Relaxed structures from a DFT study of these cases:
- the reaction In* + 3 HCl(g) + PMe3(g) → In vacancy holding 3 H + InCl3(PMe3)(g) at a top In atom (originally bonded to 5 O) on bare bixbyite In2O3(111)
- the reaction InCl3* + PMe3(g) → InCl3(PMe3)* at a top In atom (originally bonded to 5 O) on bare bixbyite In2O3(111)
- the reaction InCl3(PMe3)* + 3 H* (on O) → In vacancy holding 3 H + InCl3(PMe3)(g) at a top In atom (originally bonded to 5 O) on bare bixbyite In2O3(111)
- a top In atom (originally bonded to 5 O) carrying 3 Cl and 1 PMe3 (the surface has 3 H on its O atoms) on bare bixbyite In2O3(111)
- the etch reaction 1/2 In2O3(s) + 3 HCl(g) + PMe3(g) → InCl3(PMe3)(g) + 1.5 H2O(g) of bulk In2O3 (Ia-3)
- a top In atom (originally bonded to 5 O) carrying 3 Cl (the surface has 3 H on its O atoms) on bare bixbyite In2O3(111)

They can include metastable forms and reference structures, such as a clean host or a free molecule. Learned potentials proposed many of the starting structures, and made any amorphous part.

A slab (C3Cl3H12In48O72P), relaxed in r2SCAN+rVV10 with the first 40 atoms held:
139
Lattice="14.3236 0 0 -7.1618 12.4046 0 0 0 27.5" pbc="T T F"
O -0.072 6.263 6
O 1.769 9.211 6
O -1.705 9.331 6
O 3.417 6.011 6.369
O -3.668 6.436 6.37
O 0.243 12.359 6.369
O 10.505 0.03 6.508
O 8.788 2.981 6.468
O 1.933 3.287 6.508
O 5.347 3.3 6.468
O 7.343 6.12 6.468
O 9.039 9.083 6.508
In -0.003 8.268 6.784
In 6.966 1.944 6.857
In 9.152 5.06 6.857
In 5.36 5.396 6.857
In -1.804 5.543 6.966
In 3.259 8.071 6.965
In -1.463 11.191 6.966
In 10.611 2.016 7.104
In 3.6 2.203 7.105
In 1.517 5.307 7.093
In 7.267 8.181 7.105
In -3.327 8.433 7.094
In 1.802 11.065 7.093
In 0.326 2.225 7.333
In -5.4 11.005 7.333
In 5.066 11.575 7.333
O 1.904 0.682 7.372
O 12.775 1.308 7.37
O 6.798 10.41 7.373
O 5.116 0.781 7.595
O 11.085 4.04 7.595
O 5.277 7.579 7.595
O -0.346 4.232 7.854
O 3.665 9.989 7.854
O -3.326 10.585 7.854
O 1.596 7.308 8.069
O -1.633 7.364 8.07
O 0.03 10.133 8.069
O 7.193 2.213 8.97
O 5.471 5.021 8.979
O 8.811 5.164 8.955
O 10.52 1.823 9.224
O 3.519 2.382 9.246
O 7.49 8.195 9.23
O 1.914 4.872 9.324
O 1.975 11.655 9.325
O -3.903 8.299 9.37
O 0.311 1.989 9.465
O -5.596 11.165 9.475
O 5.281 11.691 9.472
In 10.515 3.993 9.75
In 5.353 1.247 9.751
In 12.583 1.365 9.809
In 5.579 7.121 9.778
In 6.851 10.212 9.804
In 2.041 0.858 9.872
In 0.004 4.136 9.971
In 7.194 4.151 9.992
In -3.587 10.335 9.973
In 3.572 10.342 9.965
In 1.726 6.919 10.123
In -2.033 7.433 10.127
In 0.308 10.468 10.104
In 8.724 1.147 10.171
In 3.78 4.307 10.17
In 8.978 6.987 10.182
O -0.336 6.233 10.503
O 1.867 9.034 10.453
O -1.567 9.537 10.485
O -1.956 3.397 10.553
O 5.19 9.042 10.563
O -3.276 12.385 10.615
O 6.827 0.053 10.724
O 10.846 5.885 10.712
O 3.786 6.48 10.722
O 5.591 3.063 11.044
O 8.867 3.226 11.008
O 7.107 6.08 11
O 7.145 10.52 11.849
O 1.624 1.008 11.945
O 12.801 1.001 11.887
H 5.506 3.046 12.011
O 0.251 3.939 12.104
O 3.184 4.212 12.14
O -3.839 10.09 12.092
O 3.532 10.66 12.084
O 9.152 0.642 12.212
O 9.222 7.503 12.337
O 1.482 7.028 12.418
O -1.896 7.581 12.595
In 2.099 9.11 12.593
In -1.759 9.667 12.615
O 0.363 10.274 12.624
In -0.294 6.002 12.676
In -1.614 3.007 12.77
In 10.733 6.077 12.839
In 5.342 9.551 12.849
In -3.855 12.232 12.844
In 7.131 0.06 12.862
In 11.096 0.182 12.938
In 3.491 6.15 12.917
In 1.867 2.894 13.044
In 8.631 9.481 12.977
In 8.952 2.828 13.131
In 7.418 6.369 13.081
In 7.181 12.346 13.074
O 3.777 8.196 13.412
O -1.947 4.984 13.466
O 8.992 4.972 13.473
O 5.51 5.56 13.508
O -1.894 11.595 13.452
O 10.924 2.235 13.591
O 6.949 8.345 13.6
O 3.47 1.725 13.825
O 7.225 1.894 13.778
O -5.468 11.339 13.947
O 5.423 11.454 13.911
O 0.035 1.98 14.056
H 5.475 5.03 14.325
Cl 1.872 4.963 14.779
H 0.083 1.999 15.023
H -1.558 10.941 15.574
H 7.56 1.01 15.746
In 4.091 2.049 15.702
Cl 5.287 4.046 16.278
C -1.773 11.09 16.634
C 7.347 0.853 16.81
H -2.813 10.814 16.815
P 5.599 0.443 17
Cl 2.066 1.833 16.98
H 7.979 0.077 17.246
H 7.53 1.803 17.313
H -1.116 10.485 17.262
C 5.199 0.645 18.754
H 4.15 0.397 18.914
H 5.353 1.687 19.036
H 5.833 0.004 19.369

A slab (C3Cl3H12In48O72P), relaxed in r2SCAN+rVV10 with the first 40 atoms held:
139
Lattice="14.3236 0 0 -7.1618 12.4046 0 0 0 27.5" pbc="T T F"
O -0.072 6.263 6
O 1.769 9.211 6
O -1.705 9.331 6
O 3.417 6.011 6.369
O -3.668 6.436 6.37
O 0.243 12.359 6.369
O 10.505 0.03 6.508
O 8.788 2.981 6.468
O 1.933 3.287 6.508
O 5.347 3.3 6.468
O 7.343 6.12 6.468
O 9.039 9.083 6.508
In -0.003 8.268 6.784
In 6.966 1.944 6.857
In 9.152 5.06 6.857
In 5.36 5.396 6.857
In -1.804 5.543 6.966
In 3.259 8.071 6.965
In -1.463 11.191 6.966
In 10.611 2.016 7.104
In 3.6 2.203 7.105
In 1.517 5.307 7.093
In 7.267 8.181 7.105
In -3.327 8.433 7.094
In 1.802 11.065 7.093
In 0.326 2.225 7.333
In -5.4 11.005 7.333
In 5.066 11.575 7.333
O 1.904 0.682 7.372
O 12.775 1.308 7.37
O 6.798 10.41 7.373
O 5.116 0.781 7.595
O 11.085 4.04 7.595
O 5.277 7.579 7.595
O -0.346 4.232 7.854
O 3.665 9.989 7.854
O -3.326 10.585 7.854
O 1.596 7.308 8.069
O -1.633 7.364 8.07
O 0.03 10.133 8.069
O 7.184 2.22 8.975
O 5.464 5.02 8.985
O 8.802 5.149 8.958
O 10.509 1.83 9.232
O 7.492 8.191 9.232
O 3.484 2.391 9.251
O 1.925 4.876 9.338
O 1.97 11.681 9.325
O -3.897 8.276 9.368
O 0.311 1.983 9.468
O -5.597 11.157 9.476
O 5.29 11.696 9.466
In 5.33 1.262 9.741
In 10.513 3.99 9.75
In 12.583 1.371 9.8
In 5.585 7.126 9.775
In 6.857 10.212 9.805
In 2.036 0.853 9.87
In 0.024 4.133 10
In 7.169 4.154 9.998
In -3.576 10.302 9.957
In 3.585 10.367 9.953
In 1.718 6.933 10.113
In -2.016 7.397 10.139
In 0.307 10.462 10.093
In 8.705 1.156 10.174
In 3.763 4.316 10.228
In 8.979 6.976 10.184
O 1.901 9.074 10.403
O -1.948 3.396 10.548
O -0.339 6.202 10.538
O -1.555 9.508 10.489
O -3.278 12.345 10.55
O 5.199 9.054 10.578
O 6.809 0.054 10.714
O 10.83 5.873 10.71
O 3.809 6.485 10.715
O 5.511 3.064 11.025
O 8.836 3.218 11.02
O 7.108 6.08 11.01
O 12.791 0.993 11.872
H 5.184 2.816 11.92
O 7.172 10.532 11.851
O 1.647 1.016 11.971
O 0.317 3.902 12.136
O -3.81 10.074 12.081
O 3.537 10.72 12.067
O 9.093 0.684 12.272
O 3.135 4.33 12.254
O 1.519 7.111 12.275
O 9.236 7.497 12.352
In 2.123 9.149 12.55
O -1.876 7.544 12.61
In -1.741 9.608 12.625
O 0.374 10.262 12.577
In -1.587 3.004 12.753
In -0.218 5.986 12.77
In 10.743 6.057 12.838
In -3.776 12.215 12.753
In -0.036 12.389 12.824
In 11.1 0.204 12.95
In 3.472 6.274 12.901
In 5.367 9.584 12.851
In 8.662 9.498 12.979
O 4.078 1.788 13.072
In 1.981 2.839 13.092
In 8.944 2.838 13.13
In 7.421 6.395 13.086
In -7.124 12.357 13.06
O -1.961 4.952 13.431
O 3.784 8.282 13.44
O 8.966 4.958 13.466
O 5.476 5.677 13.536
O -1.854 11.515 13.513
O 10.912 2.237 13.584
O 6.978 8.381 13.615
O 7.142 1.859 13.782
O -5.4 11.382 13.921
O 5.443 11.471 13.915
O -0.016 1.959 14.03
H 5.477 5.3 14.435
In 5.24 2.172 14.706
Cl 1.271 5.705 14.822
H -0.024 2.012 14.992
Cl 2.657 2.664 15.569
H -3.182 10.946 15.664
H -0.362 11.13 15.699
Cl 6.03 4.025 16.058
H -4.222 12.13 16.447
P 5.261 0.355 16.549
C -3.279 11.59 16.536
H 7.644 0.005 16.604
C -0.39 11.755 16.593
H -3.275 10.993 17.45
H -0.373 11.117 17.478
C 5.189 1.182 18.159
H 4.288 1.794 18.202
H 6.049 1.844 18.266
H 5.178 0.45 18.969

A slab (C3Cl3H12In48O72P), relaxed in r2SCAN+rVV10 with the first 40 atoms held:
139
Lattice="14.3236 0 0 -7.1618 12.4046 0 0 0 27.5" pbc="T T F"
O -0.072 6.263 6
O 1.769 9.211 6
O -1.705 9.331 6
O 3.417 6.011 6.369
O -3.668 6.436 6.37
O 0.243 12.359 6.369
O 10.505 0.03 6.508
O 8.788 2.981 6.468
O 1.933 3.287 6.508
O 5.347 3.3 6.468
O 7.343 6.12 6.468
O 9.039 9.083 6.508
In -0.003 8.268 6.784
In 6.966 1.944 6.857
In 9.152 5.06 6.857
In 5.36 5.396 6.857
In -1.804 5.543 6.966
In 3.259 8.071 6.965
In -1.463 11.191 6.966
In 10.611 2.016 7.104
In 3.6 2.203 7.105
In 1.517 5.307 7.093
In 7.267 8.181 7.105
In -3.327 8.433 7.094
In 1.802 11.065 7.093
In 0.326 2.225 7.333
In -5.4 11.005 7.333
In 5.066 11.575 7.333
O 1.904 0.682 7.372
O 12.775 1.308 7.37
O 6.798 10.41 7.373
O 5.116 0.781 7.595
O 11.085 4.04 7.595
O 5.277 7.579 7.595
O -0.346 4.232 7.854
O 3.665 9.989 7.854
O -3.326 10.585 7.854
O 1.596 7.308 8.069
O -1.633 7.364 8.07
O 0.03 10.133 8.069
O 7.195 2.213 8.976
O 5.464 5.024 8.983
O 8.815 5.16 8.96
O 10.511 1.825 9.226
O 3.526 2.377 9.239
O 7.481 8.193 9.238
O 1.914 4.872 9.32
O 1.979 11.654 9.346
O -3.907 8.304 9.375
O 0.313 1.988 9.464
O -5.589 11.153 9.474
O 5.282 11.683 9.464
In 5.358 1.245 9.745
In 10.542 3.997 9.75
In 12.584 1.364 9.821
In 5.567 7.119 9.786
In 6.855 10.222 9.827
In 2.049 0.853 9.858
In -0.002 4.138 9.975
In 7.189 4.158 9.984
In -3.584 10.337 9.973
In 3.583 10.345 9.97
In 1.73 6.909 10.125
In -2.039 7.441 10.119
In 0.318 10.447 10.099
In 8.725 1.149 10.176
In 3.761 4.291 10.184
In 8.974 6.988 10.182
O -0.341 6.263 10.482
O 1.882 9.023 10.453
O -1.563 9.539 10.494
O -1.944 3.392 10.57
O 5.192 9.043 10.58
O -3.245 12.37 10.594
O 6.846 0.05 10.726
O 10.84 5.893 10.713
O 3.786 6.45 10.749
O 5.607 3.052 11.043
O 8.873 3.23 11.005
O 7.102 6.075 11.013
O 1.681 0.969 11.909
O 12.74 0.952 11.863
O 7.144 10.552 11.874
H 5.389 3.115 11.986
O 0.3 4.028 12.082
O -3.834 10.103 12.108
O 3.499 10.676 12.095
O 3.227 4.117 12.174
O 9.097 0.696 12.29
O 9.221 7.505 12.345
O 1.483 7.01 12.431
In -0.319 6.016 12.649
O -1.907 7.592 12.61
In 2.121 9.073 12.593
In -1.762 9.671 12.621
O 0.373 10.238 12.628
In 10.747 6.088 12.84
In -3.861 12.244 12.827
In -0.015 12.389 12.838
In -1.492 2.952 12.865
In 3.482 6.091 12.949
In 5.346 9.564 12.861
In 11.1 0.171 12.971
In 8.619 9.496 12.97
In 0.02 0.02 13.145
In 1.808 2.862 13.105
In 9.092 2.888 13.087
In 7.42 6.38 13.085
O -1.953 4.97 13.447
O 3.809 8.163 13.385
O -1.872 11.625 13.439
O 8.996 4.978 13.491
O 10.963 2.216 13.627
O 5.538 5.519 13.568
O 6.952 8.345 13.615
O 7.252 1.959 13.689
O 5.422 11.432 13.939
O 3.362 1.649 13.972
O 0.055 1.983 13.959
O -5.453 11.322 13.996
H 5.501 4.905 14.312
H 6.738 2.195 14.484
Cl 2.116 4.99 14.86
H -3.617 10.042 15.198
H -2.02 10.328 15.925
In 3.579 1.577 15.961
C -3.075 10.159 16.138
H -5.99 11.102 16.262
Cl 5.77 2.511 16.388
H -3.199 9.269 16.759
P -3.781 11.608 16.97
C -5.523 11.224 17.241
Cl 2.086 2.476 17.557
H -5.623 10.312 17.833
H -5.991 12.06 17.761
H -1.939 11.848 18.511
C -3.008 11.662 18.61
H -3.168 10.723 19.143
H 3.709 0.078 19.174

A slab (C3Cl3H12In48O72P), relaxed in r2SCAN+rVV10 with the first 40 atoms held:
139
Lattice="14.3236 0 0 -7.1618 12.4046 0 0 0 27.5" pbc="T T F"
O -0.072 6.263 6
O 1.769 9.211 6
O -1.705 9.331 6
O 3.417 6.011 6.369
O -3.668 6.436 6.37
O 0.243 12.359 6.369
O 10.505 0.03 6.508
O 8.788 2.981 6.468
O 1.933 3.287 6.508
O 5.347 3.3 6.468
O 7.343 6.12 6.468
O 9.039 9.083 6.508
In -0.003 8.268 6.784
In 6.966 1.944 6.857
In 9.152 5.06 6.857
In 5.36 5.396 6.857
In -1.804 5.543 6.966
In 3.259 8.071 6.965
In -1.463 11.191 6.966
In 10.611 2.016 7.104
In 3.6 2.203 7.105
In 1.517 5.307 7.093
In 7.267 8.181 7.105
In -3.327 8.433 7.094
In 1.802 11.065 7.093
In 0.326 2.225 7.333
In -5.4 11.005 7.333
In 5.066 11.575 7.333
O 1.904 0.682 7.372
O 12.775 1.308 7.37
O 6.798 10.41 7.373
O 5.116 0.781 7.595
O 11.085 4.04 7.595
O 5.277 7.579 7.595
O -0.346 4.232 7.854
O 3.665 9.989 7.854
O -3.326 10.585 7.854
O 1.596 7.308 8.069
O -1.633 7.364 8.07
O 0.03 10.133 8.069
O 8.808 5.162 8.95
O 7.208 2.207 8.966
O 5.431 5.008 9.002
O 10.515 1.824 9.232
O 7.474 8.203 9.232
O 3.537 2.401 9.262
O -3.926 8.298 9.336
O 1.925 4.863 9.376
O 1.974 11.647 9.356
O 0.315 1.993 9.467
O -5.61 11.154 9.467
O 5.274 11.682 9.464
In 2.055 0.845 9.825
In 5.374 1.237 9.752
In 12.58 1.36 9.836
In 10.526 3.987 9.764
In 5.581 7.12 9.758
In 6.839 10.221 9.825
In -0.008 4.143 9.973
In 7.189 4.141 9.968
In -3.603 10.333 9.959
In 3.57 10.344 9.975
In 1.719 6.917 10.103
In -2.058 7.457 10.108
In 0.303 10.456 10.122
In 8.727 1.151 10.208
In 8.97 6.988 10.159
In 3.762 4.268 10.28
O -0.321 6.295 10.478
O 1.891 8.99 10.477
O -1.599 9.543 10.45
O -1.934 3.405 10.569
O 5.173 9.027 10.582
O -3.262 12.371 10.561
O 6.851 0.067 10.742
O 10.844 5.897 10.696
O 3.776 6.458 10.715
O 8.865 3.25 11.017
O 7.088 6.074 10.978
O 5.592 3.059 11.082
O 1.692 0.982 11.882
O 12.739 0.959 11.879
O 7.105 10.564 11.869
H 5.836 2.811 12.004
O 0.304 4.068 12.097
O -3.881 10.089 12.069
O 3.486 10.697 12.097
O 9.094 0.739 12.292
O 9.197 7.54 12.3
O 3.171 4.254 12.366
O 0.326 10.221 12.475
In -0.369 6.068 12.612
O 1.483 7.005 12.611
O -1.943 7.609 12.555
In 2.08 9.134 12.623
In -1.799 9.69 12.586
In -1.522 2.982 12.848
In 10.717 6.1 12.821
In 3.551 6.277 12.822
In -3.868 12.213 12.825
In 5.333 9.627 12.856
In 0.004 12.399 12.91
In 11.051 0.214 13.013
In 1.776 2.792 13.007
In 7.421 6.412 13.035
In 8.592 9.514 12.971
In -0.014 0.032 13.163
In 9.004 2.895 13.161
H 5.439 4.611 13.269
O -1.914 11.623 13.343
O 6.955 2.171 13.43
O -1.959 5.008 13.445
O 8.97 5.033 13.436
O 3.789 8.245 13.447
O 5.49 5.547 13.519
O 10.95 2.28 13.559
O 6.907 8.346 13.608
O 3.429 1.714 13.895
O -5.493 11.357 13.94
O 0.059 2.03 13.953
O 5.388 11.471 13.953
H 3.484 1.518 14.842
H 3.632 4.653 15.297
Cl 0.861 12.133 15.272
In 6.619 2.092 15.465
H 6.02 6.432 15.641
Cl 8.818 3.007 16.046
C 3.821 4.529 16.364
H 7.488 5.72 16.367
C 6.414 5.877 16.49
Cl 4.903 0.859 16.613
P 5.601 4.255 16.615
H 3.282 3.646 16.71
H 3.475 5.409 16.91
H 6.239 6.448 17.403
C 5.752 3.856 18.382
H 5.26 2.907 18.587
H 6.81 3.767 18.632
H 5.306 4.647 18.987

A slab (C3Cl3H12In48O72P), relaxed in r2SCAN+rVV10 with the first 40 atoms held:
139
Lattice="14.3236 0 0 -7.1618 12.4046 0 0 0 27.5" pbc="T T F"
O -0.072 6.263 6
O 1.769 9.211 6
O -1.705 9.331 6
O 3.417 6.011 6.369
O -3.668 6.436 6.37
O 0.243 12.359 6.369
O 10.505 0.03 6.508
O 8.788 2.981 6.468
O 1.933 3.287 6.508
O 5.347 3.3 6.468
O 7.343 6.12 6.468
O 9.039 9.083 6.508
In -0.003 8.268 6.784
In 6.966 1.944 6.857
In 9.152 5.06 6.857
In 5.36 5.396 6.857
In -1.804 5.543 6.966
In 3.259 8.071 6.965
In -1.463 11.191 6.966
In 10.611 2.016 7.104
In 3.6 2.203 7.105
In 1.517 5.307 7.093
In 7.267 8.181 7.105
In -3.327 8.433 7.094
In 1.802 11.065 7.093
In 0.326 2.225 7.333
In -5.4 11.005 7.333
In 5.066 11.575 7.333
O 1.904 0.682 7.372
O 12.775 1.308 7.37
O 6.798 10.41 7.373
O 5.116 0.781 7.595
O 11.085 4.04 7.595
O 5.277 7.579 7.595
O -0.346 4.232 7.854
O 3.665 9.989 7.854
O -3.326 10.585 7.854
O 1.596 7.308 8.069
O -1.633 7.364 8.07
O 0.03 10.133 8.069
O 7.239 2.185 8.947
O 8.775 5.146 8.942
O 5.43 5.059 8.974
O 10.527 1.804 9.224
O 3.483 2.382 9.248
O 7.477 8.206 9.235
O 1.963 4.84 9.401
O -3.92 8.296 9.358
O 1.971 11.631 9.365
O 0.301 1.988 9.461
O -5.587 11.139 9.476
O 5.28 11.676 9.473
In 10.524 3.984 9.731
In 2.048 0.837 9.787
In 5.366 1.326 9.793
In 12.58 1.36 9.833
In 5.582 7.116 9.763
In 6.851 10.218 9.832
In 0.003 4.138 9.964
In 7.133 4.127 9.977
In -3.566 10.323 9.967
In 3.571 10.328 9.979
In 1.747 6.893 10.104
In -2.052 7.435 10.116
In 0.292 10.453 10.121
In 8.724 1.14 10.163
In 8.963 6.968 10.154
In 3.825 4.238 10.323
O -0.294 6.269 10.451
O 1.877 8.983 10.491
O -1.585 9.549 10.5
O -1.942 3.4 10.573
O 5.181 9.029 10.595
O -3.253 12.374 10.589
O 10.809 5.865 10.68
O 6.835 0.075 10.75
O 3.79 6.45 10.754
O 5.567 3.099 11.046
O 8.881 3.231 10.958
O 7.101 6.08 10.995
O 1.617 0.965 11.842
O 12.722 0.97 11.889
O 7.136 10.556 11.882
O 0.28 4.052 12.091
O -3.808 10.09 12.119
O 3.48 10.687 12.104
O 9.124 0.727 12.292
O 9.208 7.525 12.33
O 3.162 4.254 12.437
O -1.968 7.514 12.379
H 6.461 2.576 12.503
O 0.317 10.287 12.49
In -0.374 6.051 12.597
O 1.468 7.01 12.626
In 2.058 9.129 12.631
In -1.766 9.598 12.671
In -3.915 12.214 12.715
In 10.719 6.073 12.808
In 7.196 0.031 12.863
In -1.536 2.975 12.857
In 3.55 6.277 12.864
In 5.34 9.603 12.858
In 11.071 0.192 13.003
In 1.745 2.789 12.963
In 9.047 2.904 13.027
In 8.623 9.503 12.997
In 7.418 6.414 13.056
In 14.309 0.017 13.155
H 5.47 4.654 13.223
O 6.993 2.193 13.254
H 4.229 2.191 13.442
O -1.964 4.983 13.459
O 8.967 4.989 13.465
O 5.503 5.57 13.542
O 3.776 8.257 13.456
O -1.933 11.711 13.514
O 10.924 2.258 13.633
O 6.929 8.362 13.616
O 3.469 1.696 13.783
O -5.451 11.377 13.94
O 0.067 2.013 13.959
O 5.399 11.458 13.953
Cl -1.444 9.074 15.119
H 4.486 3.489 15.172
H 6.193 3.061 15.312
Cl 0.648 12.136 15.413
In -1.843 11.629 15.623
C 5.261 3.171 15.865
H 2.429 1.702 16.153
P 4.786 1.592 16.62
H 5.375 3.925 16.647
C 3.035 1.732 17.058
H 2.862 2.668 17.592
Cl -2.956 10.792 17.572
H 2.763 0.888 17.691
H 6.757 1.617 18.002
C 5.685 1.589 18.199
H 5.448 0.682 18.753
H 5.406 2.465 18.788

A slab (C3Cl3H12In48O72P), relaxed in r2SCAN+rVV10 with the first 40 atoms held:
139
Lattice="14.3236 0 0 -7.1618 12.4046 0 0 0 27.5" pbc="T T F"
O -0.072 6.263 6
O 1.769 9.211 6
O -1.705 9.331 6
O 3.417 6.011 6.369
O -3.668 6.436 6.37
O 0.243 12.359 6.369
O 10.505 0.03 6.508
O 8.788 2.981 6.468
O 1.933 3.287 6.508
O 5.347 3.3 6.468
O 7.343 6.12 6.468
O 9.039 9.083 6.508
In -0.003 8.268 6.784
In 6.966 1.944 6.857
In 9.152 5.06 6.857
In 5.36 5.396 6.857
In -1.804 5.543 6.966
In 3.259 8.071 6.965
In -1.463 11.191 6.966
In 10.611 2.016 7.104
In 3.6 2.203 7.105
In 1.517 5.307 7.093
In 7.267 8.181 7.105
In -3.327 8.433 7.094
In 1.802 11.065 7.093
In 0.326 2.225 7.333
In -5.4 11.005 7.333
In 5.066 11.575 7.333
O 1.904 0.682 7.372
O 12.775 1.308 7.37
O 6.798 10.41 7.373
O 5.116 0.781 7.595
O 11.085 4.04 7.595
O 5.277 7.579 7.595
O -0.346 4.232 7.854
O 3.665 9.989 7.854
O -3.326 10.585 7.854
O 1.596 7.308 8.069
O -1.633 7.364 8.07
O 0.03 10.133 8.069
O 8.817 5.223 8.947
O 7.201 2.214 8.95
O 5.453 5.03 9.002
O 10.531 1.828 9.221
O 7.463 8.192 9.248
O 3.546 2.395 9.261
O 1.962 11.657 9.312
O 1.922 4.865 9.375
O -3.945 8.31 9.386
O 0.302 1.981 9.479
O -5.598 11.161 9.474
O 5.295 11.677 9.463
In 5.389 1.209 9.749
In 10.556 4.034 9.731
In 5.585 7.118 9.802
In 6.857 10.218 9.815
In 2.055 0.856 9.866
In 12.562 1.346 9.888
In 7.208 4.194 9.94
In 3.565 10.367 9.943
In -0.012 4.132 9.977
In -3.594 10.35 9.969
In 8.714 1.157 10.127
In 1.717 6.922 10.122
In -2.06 7.448 10.11
In 0.3 10.437 10.103
In 3.772 4.282 10.244
In 8.947 7.009 10.256
O 1.908 9.013 10.441
O -0.345 6.268 10.486
O -1.605 9.531 10.453
O -1.952 3.402 10.599
O 5.171 9.047 10.583
O -3.249 12.386 10.596
O 10.827 5.929 10.737
O 3.782 6.45 10.738
O 6.875 0.04 10.775
O 8.889 3.28 10.907
O 5.648 3.044 11.013
O 7.103 6.083 11.084
O 1.661 0.931 11.922
O 12.648 0.929 11.932
H 5.886 2.847 11.928
O 7.141 10.497 11.883
O 3.451 10.756 12.028
O 0.323 4.023 12.087
O -3.827 10.147 12.103
O 9.077 0.891 12.211
O 3.273 4.142 12.309
O 9.123 7.548 12.447
O 0.312 10.122 12.429
O 1.506 7.02 12.465
In -0.316 6.024 12.637
O -1.916 7.602 12.613
In 2.107 9.145 12.604
In -1.798 9.683 12.594
In 5.266 9.696 12.753
In -1.522 2.937 12.885
In 9.271 2.937 12.948
In 10.762 6.157 12.87
In 3.546 6.274 12.891
In 0.214 12.196 12.949
In -3.79 12.305 12.903
In 8.671 9.545 12.997
In 1.729 2.768 13.068
In 14.292 0.006 13.162
In 10.932 0.136 13.195
O 9.107 4.941 13.324
In 7.385 6.22 13.255
O -1.934 4.977 13.434
O 3.803 8.294 13.421
O -1.786 11.623 13.42
O 5.416 5.435 13.52
O 6.814 8.415 13.664
O 3.507 1.834 13.85
O 10.991 2.208 13.76
O 0.019 1.973 13.987
Cl 6.93 2.28 13.96
O -5.454 11.372 13.969
O 5.396 11.421 13.972
In 4.555 3.608 14.086
O 1.893 11.718 14.293
H 6.701 8.304 14.623
Cl 2.212 4.987 14.94
H 1.823 11.661 15.25
Cl 7.785 6.477 15.726
P 4.905 3.645 16.664
H 6.694 2.044 16.93
H 7.292 3.716 16.868
H 3.763 1.558 16.994
H 5.467 5.94 16.996
H 2.668 2.931 17.155
H 3.716 5.668 17.177
C 6.512 3.064 17.265
C 3.661 2.56 17.41
C 4.704 5.278 17.411
H 6.531 3.099 18.356
H 3.775 2.527 18.495
H 4.831 5.206 18.493

A slab (C3Cl3H12In48O72P), relaxed in r2SCAN+rVV10 with the first 40 atoms held:
139
Lattice="14.3236 0 0 -7.1618 12.4046 0 0 0 27.5" pbc="T T F"
O -0.072 6.263 6
O 1.769 9.211 6
O -1.705 9.331 6
O 3.417 6.011 6.369
O -3.668 6.436 6.37
O 0.243 12.359 6.369
O 10.505 0.03 6.508
O 8.788 2.981 6.468
O 1.933 3.287 6.508
O 5.347 3.3 6.468
O 7.343 6.12 6.468
O 9.039 9.083 6.508
In -0.003 8.268 6.784
In 6.966 1.944 6.857
In 9.152 5.06 6.857
In 5.36 5.396 6.857
In -1.804 5.543 6.966
In 3.259 8.071 6.965
In -1.463 11.191 6.966
In 10.611 2.016 7.104
In 3.6 2.203 7.105
In 1.517 5.307 7.093
In 7.267 8.181 7.105
In -3.327 8.433 7.094
In 1.802 11.065 7.093
In 0.326 2.225 7.333
In -5.4 11.005 7.333
In 5.066 11.575 7.333
O 1.904 0.682 7.372
O 12.775 1.308 7.37
O 6.798 10.41 7.373
O 5.116 0.781 7.595
O 11.085 4.04 7.595
O 5.277 7.579 7.595
O -0.346 4.232 7.854
O 3.665 9.989 7.854
O -3.326 10.585 7.854
O 1.596 7.308 8.069
O -1.633 7.364 8.07
O 0.03 10.133 8.069
O 7.248 2.2 8.936
O 5.41 5.063 8.981
O 8.798 5.137 8.952
O 10.528 1.806 9.228
O 3.47 2.393 9.246
O 7.472 8.198 9.231
O 1.958 4.865 9.417
O -3.929 8.296 9.353
O 1.975 11.634 9.356
O 0.3 1.99 9.478
O -5.6 11.153 9.467
O 5.282 11.673 9.464
In 10.531 3.985 9.741
In 2.051 0.845 9.836
In 5.347 1.333 9.781
In 12.577 1.353 9.843
In 5.564 7.093 9.779
In 6.848 10.209 9.785
In 0.01 4.147 9.985
In 7.133 4.118 9.972
In -3.593 10.347 9.956
In 3.57 10.329 9.953
In 1.766 6.906 10.13
In 8.967 6.967 10.144
In -2.054 7.441 10.107
In 0.29 10.441 10.104
In 8.719 1.137 10.161
In 3.818 4.231 10.356
O -1.615 9.527 10.447
O -0.307 6.299 10.496
O 1.895 8.992 10.493
O -1.94 3.397 10.584
O 5.179 9.011 10.58
O -3.261 12.383 10.604
O 6.829 0.075 10.668
O 10.841 5.887 10.703
O 3.792 6.453 10.858
O 5.584 3.092 11.039
O 8.888 3.213 10.971
O 7.121 6.073 10.967
O 7.117 10.562 11.835
O 1.632 0.942 11.897
O 12.66 0.937 11.899
O 0.273 4.065 12.121
O -3.874 10.091 12.083
O 3.531 10.665 12.055
O 9.047 0.672 12.336
O 9.198 7.508 12.336
O 3.126 4.188 12.4
O 0.27 10.285 12.393
H 6.413 2.554 12.565
In -0.354 6.07 12.635
O 1.48 7.081 12.629
O -1.941 7.598 12.585
In 2.041 9.205 12.645
In -1.807 9.676 12.583
In 7.061 0.024 12.78
In 10.718 6.082 12.828
In 5.358 9.62 12.762
In -3.893 12.201 12.842
In -1.568 2.968 12.854
In 8.592 9.491 12.94
In 11.016 0.145 13.05
In 1.732 2.772 13.033
In 9.009 2.877 13.041
In 3.479 6.173 12.99
In 7.413 6.379 13.027
In 14.293 0.022 13.121
O 6.96 2.16 13.298
H 5.493 4.609 13.254
O -1.91 11.614 13.415
O -1.972 4.99 13.455
O 8.971 4.974 13.462
O 5.524 5.549 13.488
O 10.887 2.225 13.643
O 3.793 8.287 13.607
O 6.886 8.339 13.576
O -0.001 1.997 13.948
O -5.528 11.317 13.948
O 3.318 1.631 13.961
H 4.162 2.093 14.013
O 5.401 11.417 13.981
Cl 2.118 10.601 14.944
Cl 2.979 5.975 15.515
H 7.168 10.421 15.557
In 3.457 8.471 15.702
H 7.499 8.747 16.039
C 7.13 9.711 16.383
H 4.908 11.793 16.412
P 5.434 9.549 16.971
H 7.746 10.085 17.205
C 4.872 11.224 17.343
Cl 2.107 8.517 17.696
H 3.851 11.194 17.723
H 5.532 11.677 18.085
H 5.949 7.669 18.388
C 5.554 8.672 18.553
H 4.563 8.59 18.997
H 6.224 9.216 19.221
